Relaxed crystal structures

FeGaN2 (P3m1), relaxed in r2SCAN:
{"group": "P3m1", "cell": {"a": 3.168, "c": 5.239}, "sites": [["Fe", "1b", "1/3", "2/3", 0], ["N", "1b", "1/3", "2/3", 0.3794], ["Ga", "1c", "2/3", "1/3", 0.4996], ["N", "1c", "2/3", "1/3", 0.8759]]}

FeGa3N4 (P3m1), relaxed in r2SCAN:
{"group": "P3m1", "cell": {"a": 3.177, "c": 10.415}, "sites": [["Fe", "1b", "1/3", "2/3", 0], ["N", "1b", "1/3", "2/3", 0.1902], ["Ga", "1c", "2/3", "1/3", 0.2508], ["N", "1c", "2/3", "1/3", 0.4394], ["Ga", "1b", "1/3", "2/3", 0.4998], ["N", "1b", "1/3", "2/3", 0.6881], ["Ga", "1c", "2/3", "1/3", 0.7492], ["N", "1c", "2/3", "1/3", 0.9373]]}

FeAl3N4 (P3m1), relaxed in r2SCAN:
{"group": "P3m1", "cell": {"a": 3.114, "c": 10.128}, "sites": [["Fe", "1b", "1/3", "2/3", 0], ["N", "1b", "1/3", "2/3", 0.197], ["Al", "1c", "2/3", "1/3", 0.2528], ["N", "1c", "2/3", "1/3", 0.4411], ["Al", "1b", "1/3", "2/3", 0.498], ["N", "1b", "1/3", "2/3", 0.6862], ["Al", "1c", "2/3", "1/3", 0.7435], ["N", "1c", "2/3", "1/3", 0.9319]]}

Fe3AlN4 (P-43m), relaxed in r2SCAN:
{"group": "P-43m", "cell": {"a": 4.438}, "sites": [["Al", "1a", 0, 0, 0], ["Fe", "3c", 0, 0.5, 0.5], ["N", "4e", 0.2453, 0.2453, 0.2453]]}

Fe3GaN4 (I-42m), relaxed in r2SCAN:
{"group": "I-42m", "cell": {"a": 4.477, "c": 8.952}, "sites": [["Ga", "2a", 0, 0, 0], ["Fe", "2b", 0, 0, 0.5], ["Fe", "4d", 0, 0.5, 0.25], ["N", "8i", 0.2511, 0.2511, 0.1249]]}

FeAl3N4 (P-42m), relaxed in r2SCAN:
{"group": "P-42m", "cell": {"a": 4.392, "c": 30.798}, "sites": [["Fe", "1d", 0.5, 0.5, 0], ["Fe", "4m", 0, 0.5, 0.073], ["Fe", "2h", 0.5, 0.5, 0.1448], ["Al", "1a", 0, 0, 0], ["Al", "2g", 0, 0, 0.1469], ["Al", "4m", 0, 0.5, 0.2177], ["Al", "2g", 0, 0, 0.2882], ["Al", "2h", 0.5, 0.5, 0.2884], ["Al", "4m", 0, 0.5, 0.3589], ["Al", "2g", 0, 0, 0.4294], ["Al", "2h", 0.5, 0.5, 0.4294], ["Al", "2f", 0.5, 0, 0.5], ["N", "4n", 0.2457, 0.2457, 0.0357], ["N", "4n", 0.2441, 0.2441, 0.8898], ["N", "4n", 0.2441, 0.2441, 0.1828], ["N", "4n", 0.2507, 0.2507, 0.7469], ["N", "4n", 0.2498, 0.2498, 0.3236], ["N", "4n", 0.25, 0.25, 0.6058], ["N", "4n", 0.25, 0.25, 0.4647]]}

Fe7Al27N34 (C222), relaxed in r2SCAN:
{"group": "C222", "cell": {"a": 4.389, "b": 74.716, "c": 4.387}, "sites": [["Fe", "2c", 0.5, 0, 0.5], ["Fe", "4h", 0, 0.0301, 0.5], ["Fe", "4g", 0, 0.5301, 0], ["Fe", "4h", 0, 0.5598, 0.5], ["Al", "2a", 0, 0, 0], ["Al", "4g", 0, 0.0606, 0], ["Al", "4h", 0, 0.0898, 0.5], ["Al", "4g", 0, 0.5898, 0], ["Al", "4g", 0, 0.1189, 0], ["Al", "4h", 0, 0.619, 0.5], ["Al", "4h", 0, 0.1481, 0.5], ["Al", "4g", 0, 0.6481, 0], ["Al", "4g", 0, 0.1772, 0], ["Al", "4h", 0, 0.6772, 0.5], ["Al", "4h", 0, 0.2063, 0.5], ["Al", "4g", 0, 0.7063, 0], ["Al", "4g", 0, 0.2354, 0], ["Al", "4h", 0, 0.7354, 0.5], ["N", "8l", 0.2448, 0.0147, 0.247], ["N", "8l", 0.2424, 0.0455, 0.7543], ["N", "8l", 0.2443, 0.0754, 0.244], ["N", "8l", 0.2507, 0.1044, 0.7493], ["N", "8l", 0.2498, 0.1335, 0.2498], ["N", "8l", 0.25, 0.1626, 0.75], ["N", "8l", 0.25, 0.1918, 0.25], ["N", "8l", 0.25, 0.2209, 0.75], ["N", "4k", 0.25, 0.25, 0.25]]}
